Relaxed surfaces of SrZn2Pd2 (I4/mmm)

Miller indices refer to the conventional cell with roughly a = 4.2 Å, c = 11.2 Å. A slab's termination, or an adsorbate's site, needn't be the most stable one. Unless it was free, the lattice is the bulk crystal's, which may come from another functional.

A (103) slab (6 Pd, 3 Sr and 6 Zn atoms), relaxed in r2SCAN:
15
Lattice="4.2815 0 0 -2.1407 8.4095 0 0 0 22.3101" pbc="T T F"
Zn 2.139 1.536 7.908
Pd 0.001 7.445 8.092
Sr 2.141 5.006 8.433
Pd -0.002 2.522 8.791
Zn 2.142 8.39 8.993
Zn -0.002 6.847 10.495
Pd 0.001 4.328 10.787
Sr 2.141 1.87 11.155
Pd 2.139 7.822 11.523
Zn 2.143 5.303 11.815
Zn -0.001 3.76 13.317
Pd 0.002 1.218 13.519
Sr -0.001 7.144 13.877
Pd 2.14 4.704 14.219
Zn 2.143 2.204 14.402

A (103) slab with H added as an adsorbate (1 H, 12 Pd, 6 Sr and 12 Zn atoms), relaxed in r2SCAN with the first 16 atoms held:
31
Lattice="8.563 0 0 -2.1407 8.4095 0 0 0 22.3101" pbc="T T F"
Zn 2.139 1.536 6.658
Zn 6.42 1.536 6.658
Pd 0.001 7.445 6.842
Pd 4.283 7.445 6.842
Sr 2.141 5.006 7.183
Sr 6.423 5.006 7.183
Pd -0.002 2.522 7.541
Pd 4.28 2.522 7.541
Zn 2.142 8.39 7.743
Zn 6.423 8.39 7.743
Zn -0.002 6.847 9.245
Zn 4.28 6.847 9.245
Pd 0.001 4.328 9.537
Pd 4.283 4.328 9.537
Sr 2.141 1.87 9.905
Sr 6.422 1.87 9.905
Pd 2.139 7.826 10.277
Pd 6.42 7.819 10.26
Zn 2.147 5.327 10.548
Zn 6.421 5.291 10.537
Zn -0.025 3.702 12.042
Zn 4.299 3.67 12.038
Pd 0.016 1.198 12.276
Pd 4.27 1.157 12.31
Sr -0.065 7.116 12.677
Sr 4.337 7.107 12.685
Pd 2.143 4.641 12.914
Pd 6.414 4.701 12.968
Zn 6.421 2.184 13.116
Zn 2.148 2.163 13.201
H 6.419 6.115 13.905

A (103) slab with H added as an adsorbate (1 H, 12 Pd, 6 Sr and 12 Zn atoms), relaxed in r2SCAN with the first 16 atoms held:
31
Lattice="8.563 0 0 -2.1407 8.4095 0 0 0 22.3101" pbc="T T F"
Zn 2.139 1.536 6.658
Zn 6.42 1.536 6.658
Pd 0.001 7.445 6.842
Pd 4.283 7.445 6.842
Sr 2.141 5.006 7.183
Sr 6.423 5.006 7.183
Pd -0.002 2.522 7.541
Pd 4.28 2.522 7.541
Zn 2.142 8.39 7.743
Zn 6.423 8.39 7.743
Zn -0.002 6.847 9.245
Zn 4.28 6.847 9.245
Pd 0.001 4.328 9.537
Pd 4.283 4.328 9.537
Sr 2.141 1.87 9.905
Sr 6.422 1.87 9.905
Pd 2.141 7.809 10.26
Pd 6.419 7.863 10.26
Zn 6.423 5.341 10.504
Zn 2.143 5.306 10.561
Zn 0.03 3.497 12.002
Zn 4.254 3.659 12.063
Pd 4.279 1.129 12.279
Pd 0.007 1.025 12.569
Sr -0.042 7.048 12.663
Sr 4.328 7.029 12.665
Pd 6.47 4.522 12.837
Pd 2.094 4.597 12.93
Zn 2.168 2.114 13.204
Zn 6.396 2.066 13.226
H 6.412 8.121 13.652

A (103) slab with CO added as an adsorbate (1 C, 1 O, 12 Pd, 6 Sr and 12 Zn atoms), relaxed in r2SCAN with the first 16 atoms held:
32
Lattice="8.563 0 0 -2.1407 8.4095 0 0 0 22.3101" pbc="T T F"
Zn 2.139 1.536 6.658
Zn 6.42 1.536 6.658
Pd 0.001 7.445 6.842
Pd 4.283 7.445 6.842
Sr 2.141 5.006 7.183
Sr 6.423 5.006 7.183
Pd -0.002 2.522 7.541
Pd 4.28 2.522 7.541
Zn 2.142 8.39 7.743
Zn 6.423 8.39 7.743
Zn -0.002 6.847 9.245
Zn 4.28 6.847 9.245
Pd 0.001 4.328 9.537
Pd 4.283 4.328 9.537
Sr 2.141 1.87 9.905
Sr 6.422 1.87 9.905
Pd 2.137 7.801 10.281
Pd 6.42 7.833 10.268
Zn 2.141 5.283 10.581
Zn 6.427 5.321 10.554
Zn 0.013 3.701 12.046
Zn 4.249 3.712 12.048
Pd -0.006 1.177 12.292
Pd 4.292 1.183 12.28
Sr -0.014 7.123 12.623
Sr 4.29 7.129 12.623
Pd 6.415 4.647 12.931
Zn 2.142 2.189 13.128
Pd 2.132 4.721 13.107
Zn 6.425 2.161 13.193
C 2.114 5.557 14.819
O 2.112 5.923 15.912

A (103) slab with CO added as an adsorbate (1 C, 1 O, 12 Pd, 6 Sr and 12 Zn atoms), relaxed in r2SCAN with the first 16 atoms held:
32
Lattice="8.563 0 0 -2.1407 8.4095 0 0 0 22.3101" pbc="T T F"
Zn 2.139 1.536 6.658
Zn 6.42 1.536 6.658
Pd 0.001 7.445 6.842
Pd 4.283 7.445 6.842
Sr 2.141 5.006 7.183
Sr 6.423 5.006 7.183
Pd -0.002 2.522 7.541
Pd 4.28 2.522 7.541
Zn 2.142 8.39 7.743
Zn 6.423 8.39 7.743
Zn -0.002 6.847 9.245
Zn 4.28 6.847 9.245
Pd 0.001 4.328 9.537
Pd 4.283 4.328 9.537
Sr 2.141 1.87 9.905
Sr 6.422 1.87 9.905
Pd 2.137 7.8 10.279
Pd 6.421 7.833 10.269
Zn 2.145 5.283 10.591
Zn 6.425 5.321 10.554
Zn -0.015 3.69 12.033
Zn 4.239 3.725 12.051
Pd -0.008 1.176 12.295
Pd 4.292 1.192 12.267
Sr -0.008 7.112 12.62
Sr 4.304 7.154 12.643
Pd 6.408 4.657 12.935
Zn 2.142 2.164 13.134
Pd 2.108 4.692 13.097
Zn 6.42 2.17 13.189
C 2.401 5.759 14.642
O 2.877 6.454 15.44
